Relaxed structures from a DFT study of interstitial N at the metastable form of the coincidence interface of C54 TiSi2(001) with N-terminated TiN(111)

They can include metastable forms and reference structures, such as a clean host or a free molecule. Learned potentials proposed many of the starting structures, and made any amorphous part.

A periodic cell (N77Si80Ti97), relaxed in r2SCAN with the first 59 atoms held:
254
Lattice="11.873 4.1324 0 2.3153 12.3972 0 0.2345 0.0124 21.0248" pbc="T T T"
Ti 6.356 7.856 17.347
Ti 3.435 8.077 17.347
Ti 5.11 10.427 17.323
Ti 6.681 12.847 17.29
Ti 1.513 0.639 17.364
Ti 5.979 2.877 17.383
Ti 3.102 3.053 17.412
Ti 10.534 5.026 17.408
Ti 7.616 5.262 17.356
Ti 4.733 5.464 17.391
Ti 12.098 7.407 17.391
Ti 9.21 7.651 17.359
Ti 10.799 10.035 17.421
Ti 7.928 10.238 17.39
Ti 2.23 10.663 17.45
Ti 9.538 12.677 17.424
Ti 11.206 15.053 17.409
Ti 1.791 5.681 17.458
Ti 12.423 12.433 17.457
N 4.486 2.087 18.432
N 7.726 6.929 18.438
N 1.609 2.26 18.488
N 6.113 4.529 18.548
N 10.602 6.675 18.456
N 1.984 7.333 18.47
N 6.452 9.472 18.51
N 5.291 12.108 18.544
N 3.703 9.65 18.623
N 10.833 11.763 18.592
N 7.948 11.984 18.611
N 9.711 14.342 18.601
N 14.264 16.41 18.648
N 9.004 4.4 18.669
N 12.093 9.033 18.698
N 9.258 9.31 18.657
N 12.606 14.183 18.709
N 4.814 7.095 19.03
N 3.217 4.712 19.062
Si 6.618 12.36 19.894
Si 4.128 8.533 19.989
Ti 9.077 11.016 20.009
Ti 4.155 11.219 19.973
Si 8.97 5.514 20.142
Si 1.839 1.852 20.22
Ti 4.311 2.91 20.194
Si 4.253 5.746 20.193
Ti 6.744 7.011 20.166
Ti 11.431 7.12 20.215
Si 9.136 8.355 20.225
Si 6.536 9.832 20.239
Si 9.004 14.188 20.235
Ti 11.276 15.274 20.156
Si 6.627 4.293 20.251
Si 11.645 4.557 20.297
Si 11.561 9.672 20.328
Si 11.361 12.067 20.288
Si 13.204 13.62 20.29
Si 1.997 4.238 20.426
Ti 1.834 7.019 20.368
Ti 2.805 9.069 1.21
Si 7.563 11.805 1.21
Ti 5.255 13.248 1.19
Ti 9.95 13.199 1.239
Ti 9.993 4.948 1.293
Ti 5.238 4.997 1.292
Si 5.206 7.714 1.306
Ti 7.593 9.069 1.251
Si 9.978 10.434 1.34
Si 5.223 10.576 1.284
Si 2.779 11.779 1.296
Si 12.356 14.677 1.347
Si 0.56 2.262 1.424
Si 5.278 2.253 1.373
Si 2.897 3.587 1.403
Si 7.571 3.551 1.358
Si 2.926 6.341 1.371
Si 7.689 6.369 1.367
Si 9.956 7.647 1.401
Ti 12.408 9.087 1.457
Si 12.291 11.762 1.509
Si 5.231 3.578 3.444
Si 5.297 6.387 3.447
Ti 5.234 9.117 3.406
Si 2.901 10.483 3.45
Si 7.644 10.503 3.392
Si 5.179 11.844 3.397
Si 9.954 11.815 3.433
Ti 7.602 13.204 3.406
Si 10.019 14.598 3.44
Ti 0.517 0.803 3.471
Si 2.924 2.185 3.453
Si 9.983 3.572 3.507
Ti 2.877 4.976 3.496
Ti 7.643 4.95 3.492
Si 10.057 6.331 3.498
Si 2.823 7.727 3.452
Si 7.616 7.694 3.463
Si 12.351 7.668 3.534
Ti 10.018 9.076 3.489
Ti 12.355 13.246 3.497
Si 12.422 10.483 3.563
Ti 6.473 2.926 5.548
Si 6.466 8.444 5.539
Si 8.777 9.781 5.534
Si 4.092 1.514 5.56
Ti 1.737 2.919 5.614
Si 4.137 4.311 5.57
Si 8.889 4.271 5.623
Si 6.401 5.612 5.614
Ti 8.828 6.997 5.642
Ti 4.061 7.069 5.591
Si 1.738 8.443 5.65
Si 4.027 9.773 5.571
Ti 6.448 11.231 5.576
Ti 11.164 11.167 5.618
Si 4.109 12.596 5.564
Si 8.808 12.574 5.574
Si 11.142 13.889 5.634
Si 1.677 5.61 5.665
Si 11.217 5.62 5.672
Si 11.213 8.414 5.662
Ti 13.563 15.285 5.654
Si 1.788 1.53 7.65
Si 3.973 5.62 7.633
Si 8.547 8.459 7.648
Si 6.446 9.77 7.613
Si 9.008 13.869 7.623
Ti 4.118 2.918 7.715
Ti 6.387 7.041 7.685
Si 11.381 9.762 7.737
Ti 8.873 11.051 7.699
Ti 4.166 11.179 7.67
Si 6.497 4.305 7.827
Si 11.385 4.275 7.826
Si 8.832 5.506 7.82
Ti 1.701 6.989 7.771
Ti 11.185 7.057 7.824
Si 4.148 8.406 7.812
Si 11.166 12.535 7.795
Ti 11.158 15.278 7.795
Si 1.661 4.238 7.928
Si 13.405 13.881 7.866
Si 6.626 12.435 7.98
N 7.552 13.851 8.656
Si 9.766 9.193 9.447
Si 8.013 6.909 9.543
Si 3.241 9.781 9.515
Si 5.76 10.969 9.748
Si 5.652 8.074 9.822
Ti 1.396 0.477 9.896
Ti 4.974 5.419 9.9
Ti 5.959 2.771 10.026
Ti 10.384 5.038 10.028
Si 9.42 11.709 10.034
Ti 12.444 12.509 10.046
Si 3.152 3.13 10.093
Si 1.757 5.775 10.104
Si 12.053 7.437 10.16
Si 11.168 15.069 10.284
N 6.217 9.504 10.778
N 1.638 2.437 10.937
N 3.148 4.769 10.922
N 4.892 7.117 11.106
N 12.342 9.01 11.067
N 10.866 11.739 11.1
N 5.186 12.064 11.093
N 4.38 2.248 11.182
N 11.826 4.118 11.157
N 8.986 4.22 11.232
N 6.098 4.478 11.185
N 10.737 6.71 11.203
N 7.783 6.916 11.237
N 1.877 7.254 11.169
N 9.407 9.282 11.175
N 3.464 9.685 11.228
N 8.162 11.91 11.232
N 12.434 14.131 11.22
N 9.736 14.363 11.181
Ti 7.878 8.601 12.321
Ti 6.596 11.203 12.327
Ti 3.038 1.347 12.36
Ti 7.465 3.649 12.436
Ti 9.154 5.968 12.386
Ti 6.253 6.154 12.386
Ti 3.313 6.451 12.362
Ti 10.711 8.349 12.42
Ti 4.908 8.789 12.378
Ti 2.009 8.984 12.39
Ti 12.244 10.746 12.431
Ti 3.635 11.387 12.355
Ti 8.158 13.579 12.35
Ti 12.753 15.741 12.437
Ti 4.608 3.828 12.493
Ti 1.745 4.028 12.517
Ti 12.02 5.724 12.475
Ti 9.479 10.944 12.477
Ti 10.976 13.366 12.489
N 1.516 0.657 13.633
N 5.985 2.857 13.646
N 4.716 5.491 13.636
N 9.216 7.645 13.623
N 6.337 7.861 13.587
N 3.429 8.06 13.626
N 7.931 10.229 13.612
N 5.064 10.443 13.586
N 6.685 12.845 13.61
N 3.103 3.052 13.651
N 10.516 5.027 13.659
N 7.634 5.261 13.662
N 1.837 5.684 13.65
N 12.121 7.426 13.66
N 10.828 10.009 13.698
N 2.192 10.644 13.665
N 12.411 12.4 13.668
N 9.541 12.642 13.686
N 11.191 15.034 13.694
Ti 7.706 6.914 14.844
Ti 8.058 11.901 14.837
Ti 5.169 12.099 14.825
Ti 4.476 2.157 14.869
Ti 1.621 2.35 14.899
Ti 9.012 4.301 14.898
Ti 6.107 4.528 14.928
Ti 3.235 4.747 14.917
Ti 10.628 6.701 14.898
Ti 4.839 7.104 14.857
Ti 1.951 7.304 14.924
Ti 12.216 9.087 14.915
Ti 9.326 9.312 14.882
Ti 6.446 9.504 14.865
Ti 3.57 9.717 14.87
Ti 12.574 14.062 14.93
Ti 9.679 14.318 14.917
Ti 14.19 16.459 14.921
Ti 10.95 11.687 14.965
N 2.991 1.401 16.103
N 7.506 3.58 16.144
N 12.003 5.737 16.137
N 9.122 5.973 16.133
N 6.208 6.184 16.134
N 10.718 8.383 16.146
N 7.821 8.576 16.104
N 4.957 8.768 16.09
N 6.571 11.168 16.069
N 3.704 11.37 16.138
N 8.18 13.592 16.107
N 4.597 3.809 16.153
N 1.733 4.018 16.162
N 3.333 6.391 16.172
N 2.068 8.993 16.165
N 12.325 10.751 16.199
N 9.421 10.985 16.171
N 11.055 13.376 16.177
N 12.707 15.738 16.171

A periodic cell (N77Si80Ti97), relaxed in r2SCAN with the first 59 atoms held:
254
Lattice="11.873 4.1324 0 2.3153 12.3972 0 0.2345 0.0124 21.0248" pbc="T T T"
Ti 6.356 7.856 17.347
Ti 3.435 8.077 17.347
Ti 5.11 10.427 17.323
Ti 6.681 12.847 17.29
Ti 1.513 0.639 17.364
Ti 5.979 2.877 17.383
Ti 3.102 3.053 17.412
Ti 10.534 5.026 17.408
Ti 7.616 5.262 17.356
Ti 4.733 5.464 17.391
Ti 12.098 7.407 17.391
Ti 9.21 7.651 17.359
Ti 10.799 10.035 17.421
Ti 7.928 10.238 17.39
Ti 2.23 10.663 17.45
Ti 9.538 12.677 17.424
Ti 11.206 15.053 17.409
Ti 1.791 5.681 17.458
Ti 12.423 12.433 17.457
N 4.486 2.087 18.432
N 7.726 6.929 18.438
N 1.609 2.26 18.488
N 6.113 4.529 18.548
N 10.602 6.675 18.456
N 1.984 7.333 18.47
N 6.452 9.472 18.51
N 5.291 12.108 18.544
N 3.703 9.65 18.623
N 10.833 11.763 18.592
N 7.948 11.984 18.611
N 9.711 14.342 18.601
N 14.264 16.41 18.648
N 9.004 4.4 18.669
N 12.093 9.033 18.698
N 9.258 9.31 18.657
N 12.606 14.183 18.709
N 4.814 7.095 19.03
N 3.217 4.712 19.062
Si 6.618 12.36 19.894
Si 4.128 8.533 19.989
Ti 9.077 11.016 20.009
Ti 4.155 11.219 19.973
Si 8.97 5.514 20.142
Si 1.839 1.852 20.22
Ti 4.311 2.91 20.194
Si 4.253 5.746 20.193
Ti 6.744 7.011 20.166
Ti 11.431 7.12 20.215
Si 9.136 8.355 20.225
Si 6.536 9.832 20.239
Si 9.004 14.188 20.235
Ti 11.276 15.274 20.156
Si 6.627 4.293 20.251
Si 11.645 4.557 20.297
Si 11.561 9.672 20.328
Si 11.361 12.067 20.288
Si 13.204 13.62 20.29
Si 1.997 4.238 20.426
Ti 1.834 7.019 20.368
Ti 2.793 9.05 1.207
Ti 7.581 9.053 1.243
Si 7.551 11.795 1.216
Ti 5.241 13.234 1.192
Ti 9.935 13.183 1.243
Ti 9.98 4.929 1.289
Ti 5.225 4.975 1.297
Si 5.194 7.696 1.304
Si 9.972 10.418 1.346
Si 5.207 10.561 1.278
Si 2.765 11.76 1.29
Si 12.341 14.656 1.349
Si 5.267 2.233 1.385
Si 0.551 2.254 1.428
Si 7.556 3.526 1.363
Si 2.884 3.567 1.407
Si 2.913 6.321 1.375
Si 7.675 6.351 1.365
Si 9.948 7.631 1.398
Ti 12.395 9.069 1.46
Si 12.279 11.745 1.509
Si 7.603 7.681 3.444
Ti 5.22 9.098 3.399
Si 2.88 10.46 3.443
Si 7.619 10.479 3.379
Si 5.155 11.829 3.388
Si 9.922 11.805 3.444
Ti 7.576 13.186 3.43
Ti 0.488 0.781 3.463
Si 2.889 2.166 3.465
Si 9.963 3.543 3.501
Si 5.219 3.553 3.462
Ti 7.627 4.928 3.489
Ti 2.857 4.954 3.502
Si 10.041 6.31 3.486
Si 5.282 6.363 3.453
Si 12.317 7.649 3.549
Si 2.81 7.707 3.453
Ti 10.001 9.062 3.495
Ti 12.331 13.223 3.5
Si 9.996 14.581 3.456
Si 12.402 10.462 3.561
Si 6.45 8.403 5.525
Si 8.758 9.828 5.52
Ti 6.401 11.161 5.537
Si 4.058 12.543 5.55
Si 4.062 1.483 5.582
Ti 1.688 2.891 5.642
Ti 6.429 2.864 5.59
Si 8.85 4.196 5.618
Si 4.088 4.257 5.584
Si 6.369 5.557 5.609
Ti 8.785 6.948 5.593
Ti 4.048 7.036 5.595
Si 1.707 8.406 5.646
Si 3.998 9.723 5.556
Ti 11.142 11.154 5.61
Si 8.816 12.584 5.63
Si 11.084 13.838 5.649
Ti 13.54 15.247 5.647
Si 1.644 5.589 5.661
Si 11.18 5.585 5.67
Si 11.149 8.426 5.705
Si 8.542 8.474 7.536
Si 1.787 1.454 7.642
Si 3.958 5.571 7.631
Si 6.424 9.74 7.619
Ti 4.109 11.116 7.644
Ti 4.052 2.903 7.721
Ti 6.378 6.998 7.671
Si 11.337 4.235 7.813
Si 6.456 4.251 7.841
Si 8.754 5.412 7.79
Ti 1.708 6.969 7.769
Ti 11.063 7.03 7.821
Si 4.15 8.357 7.829
Si 11.344 9.859 7.803
Ti 8.758 11.127 7.754
Si 6.453 12.548 7.785
Si 11.141 12.503 7.774
Si 13.386 13.847 7.849
Si 8.709 13.881 7.844
Ti 11.113 15.218 7.806
Si 1.617 4.22 7.93
N 9.387 7.937 9.038
Si 3.219 9.734 9.51
Si 8.076 6.863 9.552
Si 9.651 9.558 9.575
Si 5.835 10.986 9.7
Si 5.724 8.067 9.817
Ti 4.947 5.439 9.909
Ti 3.755 12.81 9.876
Ti 10.413 4.989 10.031
Si 9.354 12.054 10.02
Ti 12.427 12.514 10.024
Ti 6.02 2.822 10.063
Si 3.2 3.087 10.082
Si 1.763 5.759 10.094
Si 12.119 7.39 10.152
Si 11.188 15.066 10.29
N 6.251 9.509 10.777
N 1.674 2.408 10.926
N 3.158 4.747 10.921
N 12.338 8.995 11.04
N 4.913 7.126 11.097
N 10.827 11.805 11.073
N 5.215 12.053 11.075
N 4.427 2.223 11.166
N 11.846 4.111 11.155
N 9.002 4.214 11.24
N 6.113 4.492 11.178
N 10.76 6.709 11.168
N 7.786 6.919 11.24
N 1.871 7.246 11.155
N 3.475 9.677 11.221
N 12.448 14.132 11.224
N 9.753 14.36 11.205
N 9.402 9.373 11.268
N 8.136 11.964 11.263
Ti 7.877 8.605 12.332
Ti 6.601 11.215 12.331
Ti 3.653 11.384 12.348
Ti 3.047 1.353 12.355
Ti 7.476 3.66 12.445
Ti 9.174 5.976 12.371
Ti 6.264 6.157 12.381
Ti 3.316 6.451 12.352
Ti 10.727 8.35 12.401
Ti 4.915 8.785 12.366
Ti 2.015 8.978 12.372
Ti 12.236 10.762 12.42
Ti 8.158 13.618 12.391
Ti 12.764 15.738 12.445
Ti 4.607 3.841 12.48
Ti 1.754 4.033 12.505
Ti 12.029 5.72 12.47
Ti 9.477 10.997 12.469
Ti 10.992 13.388 12.511
N 1.524 0.655 13.629
N 3.107 3.056 13.646
N 4.718 5.494 13.634
N 1.834 5.688 13.639
N 12.124 7.432 13.649
N 9.226 7.652 13.615
N 6.344 7.865 13.587
N 3.434 8.06 13.621
N 7.939 10.242 13.616
N 5.072 10.442 13.583
N 6.687 12.853 13.62
N 5.99 2.877 13.659
N 10.524 5.031 13.655
N 7.646 5.271 13.664
N 10.828 10.019 13.69
N 2.203 10.642 13.661
N 12.421 12.401 13.667
N 9.55 12.661 13.703
N 11.202 15.047 13.705
Ti 7.714 6.921 14.846
Ti 8.062 11.912 14.849
Ti 5.171 12.103 14.827
Ti 4.477 2.164 14.872
Ti 1.62 2.352 14.889
Ti 9.021 4.306 14.899
Ti 6.108 4.532 14.931
Ti 3.238 4.748 14.914
Ti 10.632 6.708 14.893
Ti 4.847 7.109 14.854
Ti 1.956 7.304 14.919
Ti 12.22 9.088 14.912
Ti 9.334 9.321 14.873
Ti 6.448 9.51 14.869
Ti 3.576 9.717 14.867
Ti 12.583 14.062 14.931
Ti 9.688 14.324 14.927
Ti 14.197 16.463 14.922
Ti 10.956 11.693 14.971
N 2.991 1.404 16.102
N 7.51 3.587 16.147
N 12.005 5.739 16.134
N 9.126 5.976 16.133
N 6.212 6.187 16.134
N 10.72 8.386 16.144
N 7.825 8.58 16.103
N 4.959 8.768 16.09
N 6.573 11.172 16.07
N 3.706 11.371 16.138
N 8.181 13.599 16.112
N 4.598 3.812 16.154
N 1.734 4.019 16.158
N 3.336 6.391 16.169
N 2.072 8.992 16.164
N 12.328 10.75 16.196
N 9.424 10.988 16.173
N 11.059 13.379 16.18
N 12.712 15.739 16.171

A periodic cell (N77Si80Ti97), relaxed in r2SCAN with the first 59 atoms held:
254
Lattice="11.873 4.1324 0 2.3153 12.3972 0 0.2345 0.0124 21.0248" pbc="T T T"
Ti 6.356 7.856 17.347
Ti 3.435 8.077 17.347
Ti 5.11 10.427 17.323
Ti 6.681 12.847 17.29
Ti 1.513 0.639 17.364
Ti 5.979 2.877 17.383
Ti 3.102 3.053 17.412
Ti 10.534 5.026 17.408
Ti 7.616 5.262 17.356
Ti 4.733 5.464 17.391
Ti 12.098 7.407 17.391
Ti 9.21 7.651 17.359
Ti 10.799 10.035 17.421
Ti 7.928 10.238 17.39
Ti 2.23 10.663 17.45
Ti 9.538 12.677 17.424
Ti 11.206 15.053 17.409
Ti 1.791 5.681 17.458
Ti 12.423 12.433 17.457
N 4.486 2.087 18.432
N 7.726 6.929 18.438
N 1.609 2.26 18.488
N 6.113 4.529 18.548
N 10.602 6.675 18.456
N 1.984 7.333 18.47
N 6.452 9.472 18.51
N 5.291 12.108 18.544
N 3.703 9.65 18.623
N 10.833 11.763 18.592
N 7.948 11.984 18.611
N 9.711 14.342 18.601
N 14.264 16.41 18.648
N 9.004 4.4 18.669
N 12.093 9.033 18.698
N 9.258 9.31 18.657
N 12.606 14.183 18.709
N 4.814 7.095 19.03
N 3.217 4.712 19.062
Si 6.618 12.36 19.894
Si 4.128 8.533 19.989
Ti 9.077 11.016 20.009
Ti 4.155 11.219 19.973
Si 8.97 5.514 20.142
Si 1.839 1.852 20.22
Ti 4.311 2.91 20.194
Si 4.253 5.746 20.193
Ti 6.744 7.011 20.166
Ti 11.431 7.12 20.215
Si 9.136 8.355 20.225
Si 6.536 9.832 20.239
Si 9.004 14.188 20.235
Ti 11.276 15.274 20.156
Si 6.627 4.293 20.251
Si 11.645 4.557 20.297
Si 11.561 9.672 20.328
Si 11.361 12.067 20.288
Si 13.204 13.62 20.29
Si 1.997 4.238 20.426
Ti 1.834 7.019 20.368
Ti 2.786 9.056 1.204
Ti 7.577 9.062 1.24
Si 7.548 11.803 1.211
Ti 5.237 13.244 1.186
Ti 9.931 13.189 1.246
Ti 9.976 4.94 1.286
Ti 5.222 4.983 1.293
Si 5.186 7.706 1.29
Si 5.202 10.571 1.268
Si 2.763 11.771 1.287
Si 12.333 14.659 1.343
Si 5.265 2.242 1.383
Si 0.545 2.261 1.427
Si 7.554 3.534 1.362
Si 2.882 3.578 1.407
Si 2.907 6.325 1.376
Si 7.672 6.36 1.363
Si 9.943 7.644 1.403
Si 9.969 10.424 1.351
Ti 12.39 9.077 1.462
Si 12.271 11.749 1.51
Si 5.248 6.383 3.439
Si 2.781 7.712 3.449
Si 7.568 7.699 3.434
Ti 5.189 9.111 3.381
Si 2.853 10.466 3.431
Si 7.597 10.493 3.377
Si 5.128 11.845 3.371
Ti 7.555 13.196 3.423
Ti 0.46 0.795 3.466
Si 2.872 2.176 3.456
Si 9.954 3.55 3.472
Si 5.194 3.565 3.46
Ti 7.605 4.944 3.486
Ti 2.832 4.962 3.505
Si 10.018 6.319 3.493
Si 12.296 7.658 3.545
Ti 9.967 9.066 3.508
Si 9.9 11.809 3.452
Ti 12.306 13.232 3.498
Si 9.974 14.591 3.459
Si 12.366 10.471 3.572
Si 6.418 8.44 5.509
Si 3.965 9.733 5.534
Si 8.701 9.837 5.54
Ti 6.359 11.197 5.509
Si 4.041 12.558 5.541
Si 4.041 1.51 5.573
Ti 1.676 2.9 5.63
Ti 6.418 2.906 5.586
Si 8.88 4.213 5.59
Si 4.075 4.281 5.591
Si 6.325 5.605 5.587
Ti 4.01 7.04 5.592
Ti 8.752 7.039 5.579
Si 1.677 8.403 5.638
Ti 11.1 11.148 5.642
Si 8.773 12.601 5.62
Ti 13.518 15.246 5.624
Si 1.6 5.58 5.667
Si 11.162 5.602 5.702
Si 11.146 8.413 5.698
Si 11.063 13.838 5.654
Si 1.718 1.476 7.639
Si 8.454 5.471 7.609
Si 8.445 8.553 7.621
Si 6.344 9.781 7.577
Ti 4.072 11.125 7.635
Ti 4.019 2.914 7.722
Si 3.902 5.591 7.657
Ti 6.316 7.046 7.669
Si 11.361 4.15 7.821
Ti 1.641 6.963 7.763
Si 4.067 8.402 7.798
Si 11.31 9.754 7.799
Ti 8.676 11.15 7.755
Si 11.089 12.525 7.805
Si 6.403 12.582 7.768
Si 13.38 13.823 7.841
Si 8.683 13.915 7.807
Ti 11.091 15.231 7.78
Si 1.608 4.213 7.932
Si 6.383 4.255 7.873
Ti 11.019 7.005 7.867
N 9.365 6.137 8.956
Si 7.98 7.033 9.53
Si 9.618 9.382 9.452
Si 3.205 9.762 9.534
Si 5.85 11.001 9.683
Si 5.563 8.12 9.805
Ti 4.962 5.45 9.913
Ti 3.768 12.814 9.876
Si 9.425 11.9 10.008
Ti 12.441 12.511 10.022
Ti 6.021 2.823 10.066
Si 3.19 3.091 10.088
Ti 10.453 4.968 10.06
Si 1.763 5.767 10.1
Si 12.093 7.413 10.175
Si 11.196 15.059 10.287
N 6.219 9.513 10.762
N 1.674 2.417 10.932
N 3.161 4.751 10.918
N 4.887 7.128 11.112
N 12.353 8.999 11.066
N 10.859 11.763 11.091
N 5.232 12.061 11.076
N 4.434 2.222 11.16
N 9.023 4.207 11.243
N 6.121 4.492 11.18
N 10.79 6.696 11.225
N 7.803 6.921 11.223
N 1.881 7.248 11.166
N 9.408 9.281 11.19
N 3.478 9.687 11.242
N 8.168 11.932 11.232
N 12.457 14.128 11.226
N 9.762 14.361 11.195
N 14.209 16.495 11.2
Ti 7.879 8.601 12.328
Ti 6.612 11.203 12.317
Ti 3.066 1.352 12.356
Ti 7.485 3.654 12.444
Ti 9.173 5.975 12.374
Ti 6.265 6.16 12.373
Ti 3.319 6.447 12.363
Ti 10.724 8.36 12.414
Ti 4.924 8.79 12.38
Ti 2.022 8.975 12.381
Ti 12.246 10.75 12.421
Ti 3.68 11.381 12.364
Ti 8.177 13.59 12.368
Ti 4.618 3.833 12.484
Ti 1.764 4.03 12.513
Ti 12.042 5.719 12.496
Ti 9.482 10.955 12.453
Ti 10.995 13.372 12.498
Ti 12.775 15.728 12.464
N 1.54 0.653 13.638
N 5.998 2.865 13.649
N 3.117 3.052 13.648
N 4.727 5.49 13.633
N 1.841 5.685 13.649
N 9.227 7.646 13.617
N 6.348 7.859 13.587
N 3.439 8.057 13.628
N 7.944 10.232 13.609
N 5.085 10.44 13.592
N 6.7 12.845 13.612
N 10.531 5.027 13.661
N 7.649 5.268 13.659
N 12.133 7.428 13.659
N 10.833 10.012 13.69
N 2.215 10.638 13.67
N 12.424 12.398 13.668
N 9.554 12.642 13.689
N 11.205 15.038 13.7
Ti 7.716 6.917 14.844
Ti 8.068 11.901 14.838
Ti 5.184 12.098 14.83
Ti 4.488 2.159 14.869
Ti 1.634 2.351 14.9
Ti 9.025 4.303 14.898
Ti 6.115 4.531 14.925
Ti 3.245 4.745 14.914
Ti 10.637 6.7 14.896
Ti 4.85 7.105 14.856
Ti 1.958 7.303 14.925
Ti 12.224 9.084 14.914
Ti 9.335 9.312 14.874
Ti 6.456 9.507 14.864
Ti 3.579 9.716 14.873
Ti 12.583 14.06 14.935
Ti 9.693 14.32 14.921
Ti 14.204 16.459 14.929
Ti 10.956 11.684 14.96
N 2.998 1.402 16.103
N 7.511 3.582 16.144
N 12.01 5.739 16.137
N 9.127 5.974 16.134
N 6.214 6.184 16.134
N 10.722 8.383 16.145
N 7.827 8.577 16.103
N 4.963 8.767 16.091
N 6.58 11.168 16.072
N 3.712 11.369 16.14
N 8.186 13.593 16.107
N 4.603 3.81 16.152
N 1.738 4.019 16.161
N 3.338 6.39 16.17
N 2.073 8.991 16.166
N 12.328 10.75 16.197
N 9.426 10.983 16.171
N 11.059 13.374 16.177
N 12.713 15.738 16.171
